Relaxed crystal structures

TlNdP2S7 (P21/c), relaxed in r2SCAN+rVV10:
{"group": "P2_1/c", "cell": {"a": 9.634, "b": 12.268, "c": 9.019, "beta": 90.37}, "sites": [["Tl", "4e", 0.1056, 0.1898, 0.1263], ["Nd", "4e", 0.3551, 0.643, 0.6075], ["P", "4e", 0.2213, 0.5991, 0.9768], ["P", "4e", 0.3124, 0.0384, 0.8003], ["S", "4e", 0.1228, 0.7048, 0.1115], ["S", "4e", 0.1249, 0.5544, 0.789], ["S", "4e", 0.1597, 0.5229, 0.4278], ["S", "4e", 0.2476, 0.0569, 0.5764], ["S", "4e", 0.3502, 0.1959, 0.8547], ["S", "4e", 0.4093, 0.6651, 0.9285], ["S", "4e", 0.4818, 0.5596, 0.3181]]}

KNdS2 (R-3m), relaxed in r2SCAN+rVV10:
{"group": "R-3m", "cell": {"a": 4.171, "c": 21.858}, "sites": [["K", "3a", 0, 0, 0], ["Nd", "3b", 0, 0, 0.5], ["S", "6c", 0, 0, 0.237]]}

CsNdS2 (R-3m), relaxed in r2SCAN+rVV10:
{"group": "R-3m", "cell": {"a": 4.208, "c": 24.155}, "sites": [["Cs", "3a", 0, 0, 0], ["Nd", "3b", 0, 0, 0.5], ["S", "6c", 0, 0, 0.2296]]}

CsNdSe2 (R-3m), relaxed in r2SCAN+rVV10:
{"group": "R-3m", "cell": {"a": 4.35, "c": 25.029}, "sites": [["Cs", "3a", 0, 0, 0], ["Nd", "3b", 0, 0, 0.5], ["Se", "6c", 0, 0, 0.2308]]}

CsNdSe2 (P63/mmc), relaxed in r2SCAN+rVV10:
{"group": "P6_3/mmc", "cell": {"a": 4.347, "c": 16.665}, "sites": [["Cs", "2d", "1/3", "2/3", 0.75], ["Nd", "2a", 0, 0, 0], ["Se", "4f", "1/3", "2/3", 0.0964]]}

Cs2NdScS4 (P2/c), relaxed in r2SCAN+rVV10:
{"group": "P2/c", "cell": {"a": 8.347, "b": 8.088, "c": 6.969, "beta": 106.35}, "sites": [["Cs", "2f", 0.5, 0.8726, 0.25], ["Cs", "2f", 0.5, 0.3779, 0.25], ["Nd", "2e", 0, 0.1312, 0.25], ["Sc", "2e", 0, 0.621, 0.25], ["S", "4g", 0.1849, 0.1403, 0.9652], ["S", "4g", 0.1769, 0.6098, 0.9883]]}

CsScS2 (R-3m), relaxed in r2SCAN+rVV10:
{"group": "R-3m", "cell": {"a": 3.855, "c": 23.779}, "sites": [["Cs", "3a", 0, 0, 0], ["Sc", "3b", 0, 0, 0.5], ["S", "6c", 0, 0, 0.2248]]}

Cs2LaNdSe4 (P2/m), relaxed in r2SCAN+rVV10:
{"group": "P2/m", "cell": {"a": 7.625, "b": 4.402, "c": 8.711, "beta": 106.95}, "sites": [["Cs", "1g", 0.5, 0, 0.5], ["Cs", "1f", 0, 0.5, 0.5], ["Nd", "1a", 0, 0, 0], ["La", "1e", 0.5, 0.5, 0], ["Se", "2m", 0.735, 0, 0.1932], ["Se", "2n", 0.2271, 0.5, 0.1923]]}

Cs2Nd2Se3S (R-3m), relaxed in r2SCAN+rVV10:
{"group": "R-3m", "cell": {"a": 8.627, "c": 24.858}, "sites": [["Cs", "3a", 0, 0, 0], ["Cs", "9e", 0.5, 0, 0], ["Nd", "3b", 0, 0, 0.5], ["Nd", "9d", 0.5, 0, 0.5], ["S", "6c", 0, 0, 0.2262], ["Se", "18h", 0.4996, 0.5004, 0.2317]]}

BaNd2S4 (Pnma), relaxed in r2SCAN+rVV10:
{"group": "Pnma", "cell": {"a": 11.94, "b": 4.215, "c": 14.87}, "sites": [["Ba", "4c", 0.7404, 0.25, 0.6575], ["Nd", "4c", 0.4355, 0.25, 0.1089], ["Nd", "4c", 0.4001, 0.25, 0.6003], ["S", "4c", 0.2225, 0.25, 0.183], ["S", "4c", 0.1457, 0.25, 0.4888], ["S", "4c", 0.5005, 0.25, 0.7811], ["S", "4c", 0.4368, 0.25, 0.4151]]}
